Cubic HfNi4Cd from first principles

This crystal was modelled from HfNi4Au (F-43m; itself a constructed crystal) by replacing Au by Cd.

How was it computed?
Our DFT code relaxed the cell in r2SCAN, with our DFT code's soft PAW datasets, plane waves to 500 eV, Gaussian smearing of 0.1 eV. A copy was also relaxed with the hybrid HSE06 (our DFT code), PBEsol (our DFT code) and the hybrid HISS+SOC (our DFT code).

Computing times, on virtual CPUs of a shared AMD EPYC server
Method | k-points | One run
r2SCAN (our DFT code) | 10×10×10 | 41 s on 1 CPU
PBEsol (our DFT code) | 10×10×10 | 26 s on 1 CPU
TM (VASP) | 10×10×10 | not given
r2SCAN+rVV10 (our DFT code) | 10×10×10 | 33 s on 1 CPU
HISS+SOC (our DFT code) | 8×8×8 | 3 min on 16 CPUs
HSE06 (our DFT code) | 8×8×8 | 42 s on 6 CPUs
PBEsol+DMFT (w2dynamics) | 16×16×16 | not given
One run is the wall time to compute the 6-atom cell from scratch, at fixed geometry with those k-points, plus any analysis of its bands, orbitals and charges, which differs between methods. DMFT's k-points and times are for primitive cells, which can have fewer atoms, and one run covers its bands and all the iterations of its loop.

The properties listed below are for a state with no moment on Ni. HSE06 tends to make a metal's bands too wide and its moments too large, so a GGA is often nearer to measurement. HISS+SOC tends to make a metal's bands too wide and its moments too large, so a GGA is often nearer to measurement. HISS is a doubly range-separated hybrid on PBE, with exact exchange only at middle range. The density of states is a broadened average over interpolated bands, and can be 20% or more from the value at the Fermi level itself.

Where are the atoms?
The crystal is cubic (F-43m). Its primitive cell in JSON:
{"lattice_angstrom": [[0.0, 3.4033, 3.4033], [3.4033, 0.0, 3.4033], [3.4033, 3.4033, 0.0]], "species": ["Ni", "Ni", "Ni", "Ni", "Hf", "Cd"], "fractional": [[0.3754, 0.8737, 0.3754], [0.3754, 0.3754, 0.8737], [0.3754, 0.3754, 0.3754], [0.8737, 0.3754, 0.3754], [0.0, 0.0, 0.0], [0.75, 0.75, 0.75]]}

What is known of its stability?
At 0 K, PBEsol finds no imaginary vibration at the zone centre.

What does the calculation predict?
Property | r2SCAN | HSE06 | PBEsol | HISS+SOC
Formation energy (eV/atom) | −0.335 | −0.271 | −0.382 | n/a
Volume per atom (Å³) | 13.14 | 13.20 | 12.98 | 13.04
Bulk modulus (GPa) | 186 | 177 | 190 | n/a
Density of states at E_F (states/eV per atom) | 0.68 | 0.51 | 0.71 | 0.46
Shear modulus (GPa) | 84 | 73 | 86 | n/a
Debye temperature from elasticity (K) | 388 | 363 | 392 | n/a
Highest phonon at Γ (cm⁻¹) | n/a | 353 | 364 | n/a

It has no band gap in r2SCAN, and the states at the Fermi level are mainly Ni d. It has none in HISS+SOC or HSE06 either. Dynamical mean-field theory (PBEsol+DMFT in w2dynamics; U = 8.5 eV and J = 0.93 eV on Ni d) describes the paramagnet at 600 K. Such results depend on U and J. The paramagnet is a Fermi liquid. It has a mass enhancement of 1.4 and no large unscreened d moment.